Relaxed structures: Cc Ga2Se3(010) on Fm-3m BaO(100)

3 cells of Ga2Se3(010) on 8 of BaO(100), with [101] along [011]; the film is strained by +0.4% and −4.0% in the plane and +2.1% along its normal. The learned potential PET-MAD placed the film on the substrate, for up to three pairs of terminations. DFT then relaxed up to 6 Å on each side of the interface, with the rest of the substrate held and the rest of the film rigid, and the same atoms of each slab alone.

The interface (56 Ba, 48 Ga, 56 O and 72 Se atoms), relaxed in r2SCAN+rVV10:
232
Lattice="-7.8013 0 0 -3.9007 -15.6027 0 0 0 56" pbc="T T F"
Ba -7.802 -11.703 7.179
Ba -3.901 -11.703 7.179
Ba -7.802 -7.802 7.179
Ba -3.901 -7.802 7.179
Ba -7.802 -3.902 7.179
Ba -3.901 -3.902 7.179
Ba -3.901 -0.001 7.179
Ba -0.001 -0.001 7.179
O -9.757 -13.661 7.317
O -5.856 -13.661 7.317
O -9.757 -9.76 7.317
O -5.856 -9.76 7.317
O -5.856 -5.859 7.317
O -1.955 -5.859 7.317
O -5.856 -1.959 7.317
O -1.955 -1.959 7.317
O -7.809 -15.598 9.851
O -3.908 -15.598 9.851
Ba -9.749 -13.649 9.909
Ba -5.848 -13.649 9.909
O -7.809 -11.698 9.851
O -3.908 -11.698 9.851
Ba -9.749 -9.748 9.909
Ba -5.848 -9.748 9.909
O -7.809 -7.797 9.851
O -3.908 -7.797 9.851
Ba -5.848 -5.847 9.909
Ba -1.947 -5.847 9.909
O -7.809 -3.897 9.851
O -3.908 -3.897 9.851
Ba -5.848 -1.947 9.909
Ba -1.947 -1.947 9.909
O -9.752 -13.652 12.689
O -5.851 -13.652 12.689
Ba -7.801 -11.702 12.689
Ba -3.901 -11.702 12.689
O -9.752 -9.752 12.689
O -5.851 -9.752 12.689
Ba -7.801 -7.801 12.689
Ba -3.901 -7.801 12.689
O -5.851 -5.851 12.689
O -1.95 -5.851 12.689
Ba -7.801 -3.901 12.689
Ba -3.901 -3.901 12.689
O -5.851 -1.95 12.689
O -1.95 -1.95 12.689
Ba -3.901 0 12.689
Ba 0 0 12.689
Ba -9.752 -13.652 15.447
Ba -5.851 -13.652 15.447
O -7.801 -11.702 15.447
O -3.901 -11.702 15.447
Ba -9.752 -9.752 15.447
Ba -5.851 -9.752 15.447
O -7.801 -7.801 15.447
O -3.901 -7.801 15.447
Ba -5.851 -5.851 15.447
Ba -1.95 -5.851 15.447
O -7.801 -3.901 15.447
O -3.901 -3.901 15.447
Ba -5.851 -1.95 15.447
Ba -1.95 -1.95 15.447
O -3.901 0 15.447
O 0 0 15.447
O -9.752 -13.652 18.206
O -5.851 -13.652 18.206
Ba -7.801 -11.702 18.206
Ba -3.901 -11.702 18.206
O -9.752 -9.752 18.206
O -5.851 -9.752 18.206
Ba -7.801 -7.801 18.206
Ba -3.901 -7.801 18.206
O -5.851 -5.851 18.206
O -1.95 -5.851 18.206
Ba -7.801 -3.901 18.206
Ba -3.901 -3.901 18.206
O -5.851 -1.95 18.206
O -1.95 -1.95 18.206
Ba -3.901 0 18.206
Ba 0 0 18.206
Ba -5.856 -5.85 20.857
Ba -5.86 -1.922 20.928
Ba -1.96 -1.912 20.92
Ba -9.754 -13.609 20.985
Ba -5.851 -13.621 20.953
O -3.818 -11.652 21.008
Ba -5.845 -9.79 21.039
Ba -1.953 -5.86 20.996
O -7.741 -3.956 21.015
O -3.968 -3.959 21.005
O -3.86 -0.008 20.992
O -0.048 -0.006 20.988
O -7.88 -11.638 21.095
Ba -9.765 -9.774 21.067
O -7.765 -7.772 21.101
O -3.937 -7.759 21.102
O -9.732 -13.624 23.513
O -5.848 -13.638 23.483
O -5.741 -9.82 23.521
O -1.897 -5.99 23.508
O -5.851 -1.996 23.46
O -1.959 -1.968 23.504
Ba -7.84 -15.591 23.731
Ba -7.89 -3.75 23.745
Ba -3.867 -3.738 23.71
Ba -7.786 0 23.696
Ba -7.754 -7.698 23.829
Ba -7.7 -11.856 23.913
Ba -3.95 -7.747 23.851
Ba -4 -11.861 23.976
O -9.74 -9.773 24.19
O -5.837 -5.952 24.694
Ga -9.701 -9.672 26.012
Ga -5.794 -5.426 26.457
Se -7.521 -9.417 26.7
Se -3.754 -14.676 26.818
Se -4.056 -9.412 26.792
Se -3.691 -4.343 26.834
Se -7.797 -14.707 26.918
Se -7.89 -4.338 26.909
Ga -1.847 -0.053 27.442
Se -9.704 -11.874 28.479
Se -1.862 -6.828 28.725
Se -5.818 -6.75 28.677
Se -5.759 -11.991 28.765
Se -5.757 -1.617 28.752
Ga -3.688 -13.384 28.899
Ga -7.845 -13.27 28.876
Ga -7.692 -8.308 28.853
Ga -3.875 -8.17 28.856
Ga -3.888 -3.208 28.888
Ga -7.677 -3.073 28.874
Se -1.899 -1.714 29.119
Se -7.649 -14.75 30.821
Se -3.957 -14.658 30.849
Ga -5.889 -10.7 30.831
Se -3.715 -9.59 30.832
Ga -1.986 -5.536 30.814
Ga -5.899 -0.306 30.827
Se -7.873 -9.497 30.853
Se -7.6 -4.442 30.884
Se -3.977 -4.349 30.923
Ga -7.825 -13.325 32.8
Se -5.665 -12.201 32.755
Se -9.8 -12.097 32.775
Ga -3.924 -8.124 32.8
Se -1.764 -7 32.755
Se -5.899 -6.896 32.775
Ga -7.825 -2.923 32.8
Se -5.665 -1.799 32.755
Se -1.999 -1.696 32.775
Se -3.819 -14.607 34.69
Se -7.72 -9.406 34.69
Se -3.819 -4.205 34.69
Ga -9.662 -10.873 34.764
Ga -5.76 -10.874 34.807
Ga -5.761 -5.672 34.764
Ga -1.859 -5.673 34.807
Ga -5.76 -0.472 34.807
Ga -1.86 -0.471 34.764
Se -7.719 -14.605 34.882
Se -3.818 -9.404 34.882
Se -7.719 -4.203 34.882
Ga -3.925 -13.324 36.771
Se -9.565 -12.201 36.815
Se -5.898 -12.095 36.798
Ga -7.826 -8.123 36.771
Se -5.665 -7 36.815
Se -1.998 -6.894 36.798
Ga -3.925 -2.922 36.771
Se -1.764 -1.799 36.815
Se -5.898 -1.693 36.798
Se -3.715 -14.802 38.711
Se -7.85 -14.698 38.731
Se -7.615 -9.601 38.711
Se -3.949 -9.497 38.731
Se -3.715 -4.4 38.711
Se -7.85 -4.296 38.731
Ga -9.775 -10.724 38.756
Ga -5.874 -5.523 38.756
Ga -1.974 -0.322 38.756
Se -5.77 -12.007 40.646
Se -1.869 -6.806 40.646
Se -5.77 -1.605 40.646
Ga -7.711 -13.473 40.719
Ga -3.811 -8.272 40.719
Ga -7.711 -3.071 40.719
Ga -3.81 -13.474 40.763
Se -9.669 -12.004 40.838
Ga -7.71 -8.273 40.763
Se -5.769 -6.803 40.838
Ga -3.81 -3.072 40.763
Se -1.868 -1.603 40.838
Ga -5.876 -10.724 42.727
Ga -1.975 -5.523 42.727
Ga -5.876 -0.322 42.727
Se -7.615 -14.802 42.771
Se -3.948 -14.695 42.754
Se -3.714 -9.601 42.771
Se -7.849 -9.494 42.754
Se -7.615 -4.4 42.771
Se -3.948 -4.293 42.754
Ga -7.836 -13.334 44.723
Se -5.674 -12.199 44.669
Se -9.792 -12.084 44.681
Ga -3.935 -8.133 44.723
Se -1.774 -6.998 44.669
Se -5.892 -6.883 44.681
Ga -7.836 -2.933 44.723
Se -5.674 -1.797 44.669
Se -1.991 -1.682 44.681
Se -3.815 -14.626 46.51
Se -7.715 -9.425 46.51
Se -3.815 -4.224 46.51
Ga -9.633 -10.946 46.731
Ga -5.749 -10.836 46.708
Ga -5.733 -5.745 46.731
Ga -1.848 -5.635 46.708
Ga -1.832 -0.544 46.731
Ga -5.749 -0.434 46.708
Se -7.688 -14.617 46.79
Se -3.787 -9.416 46.79
Se -7.688 -4.215 46.79
Ga -3.795 -12.987 48.262
Ga -7.696 -7.787 48.262
Ga -3.795 -2.586 48.262
Se -5.883 -12.108 48.703
Se -1.982 -6.907 48.703
Se -5.883 -1.706 48.703
Se -9.578 -12.052 48.841
Se -5.677 -6.851 48.841
Se -1.776 -1.651 48.841

The strained slab of Cc Ga2Se3(010) alone (48 Ga and 72 Se atoms), relaxed in r2SCAN+rVV10:
120
Lattice="-7.8013 0 0 -3.9007 -15.6027 0 0 0 35.84" pbc="T T F"
Se -3.737 -14.637 6.843
Se -7.636 -9.435 6.843
Se -3.736 -4.235 6.844
Se -7.845 -14.696 6.979
Se -3.943 -9.495 6.98
Se -7.845 -4.293 6.98
Ga -5.755 -15.574 7.422
Ga -9.655 -10.371 7.421
Ga -5.755 -5.17 7.422
Se -5.748 -12.001 8.894
Se -1.848 -6.799 8.894
Se -5.748 -1.6 8.894
Ga -3.792 -13.531 8.955
Ga -7.711 -13.422 8.973
Ga -7.694 -8.331 8.954
Ga -3.81 -8.221 8.973
Ga -3.792 -3.129 8.955
Ga -7.711 -3.019 8.974
Se -9.676 -12.01 9.173
Se -5.776 -6.81 9.173
Se -1.876 -1.607 9.174
Se -7.634 -14.785 11.012
Se -3.954 -14.671 11.006
Ga -5.896 -10.718 10.961
Se -3.733 -9.585 11.013
Se -7.855 -9.47 11.005
Ga -1.995 -5.516 10.961
Se -7.634 -4.383 11.012
Se -3.953 -4.268 11.006
Ga -5.897 -0.316 10.961
Se -5.676 -12.187 12.911
Se -9.812 -12.084 12.931
Se -1.776 -6.987 12.911
Se -5.911 -6.883 12.931
Se -5.676 -1.786 12.911
Se -2.01 -1.682 12.931
Ga -7.836 -13.311 12.956
Ga -3.935 -8.11 12.956
Ga -7.836 -2.909 12.956
Se -3.831 -14.593 14.846
Se -7.731 -9.392 14.846
Se -3.831 -4.191 14.846
Ga -9.673 -10.859 14.92
Ga -5.772 -5.658 14.92
Ga -1.872 -0.457 14.92
Se -7.73 -14.591 15.039
Ga -5.771 -10.86 14.963
Se -3.83 -9.39 15.039
Ga -1.871 -5.659 14.963
Se -7.731 -4.189 15.039
Ga -5.771 -0.458 14.963
Ga -3.937 -13.31 16.927
Ga -7.837 -8.11 16.927
Ga -3.937 -2.909 16.927
Se -9.577 -12.187 16.971
Se -5.91 -12.081 16.954
Se -5.676 -6.987 16.971
Se -2.009 -6.88 16.954
Se -1.775 -1.786 16.971
Se -5.91 -1.679 16.954
Se -3.726 -14.788 18.867
Se -7.861 -14.684 18.887
Ga -9.786 -10.71 18.912
Se -7.627 -9.587 18.867
Se -3.961 -9.483 18.887
Ga -5.886 -5.51 18.912
Se -3.726 -4.386 18.867
Se -7.861 -4.282 18.887
Ga -1.985 -0.309 18.912
Se -5.781 -11.993 20.802
Se -1.88 -6.792 20.802
Se -5.781 -1.591 20.802
Ga -7.723 -13.459 20.876
Ga -3.821 -13.46 20.919
Ga -7.722 -8.259 20.919
Ga -3.822 -8.258 20.876
Ga -7.723 -3.058 20.876
Ga -3.821 -3.059 20.919
Se -9.681 -11.991 20.994
Se -5.78 -6.79 20.994
Se -1.879 -1.589 20.994
Se -7.626 -14.788 22.927
Se -3.959 -14.681 22.91
Ga -5.887 -10.71 22.883
Se -3.726 -9.587 22.927
Se -7.86 -9.48 22.91
Ga -1.986 -5.509 22.883
Se -7.626 -4.386 22.927
Se -3.959 -4.279 22.91
Ga -5.887 -0.308 22.883
Se -5.686 -12.185 24.825
Se -9.804 -12.07 24.837
Se -1.785 -6.984 24.825
Se -5.903 -6.869 24.837
Se -5.686 -1.784 24.825
Se -2.003 -1.669 24.837
Ga -7.848 -13.321 24.88
Ga -3.947 -8.12 24.88
Ga -7.847 -2.919 24.88
Se -3.826 -14.612 26.666
Se -7.727 -9.411 26.666
Se -3.826 -4.21 26.666
Se -7.699 -14.603 26.947
Ga -9.645 -10.932 26.887
Ga -5.76 -10.822 26.865
Se -3.799 -9.402 26.947
Ga -5.744 -5.731 26.887
Ga -1.86 -5.621 26.865
Se -7.699 -4.201 26.947
Ga -1.843 -0.53 26.887
Ga -5.76 -0.42 26.865
Ga -3.807 -12.974 28.418
Ga -7.707 -7.773 28.418
Ga -3.807 -2.572 28.418
Se -5.894 -12.094 28.859
Se -1.993 -6.893 28.859
Se -5.894 -1.692 28.859
Se -9.589 -12.039 28.997
Se -5.688 -6.838 28.997
Se -1.788 -1.637 28.997
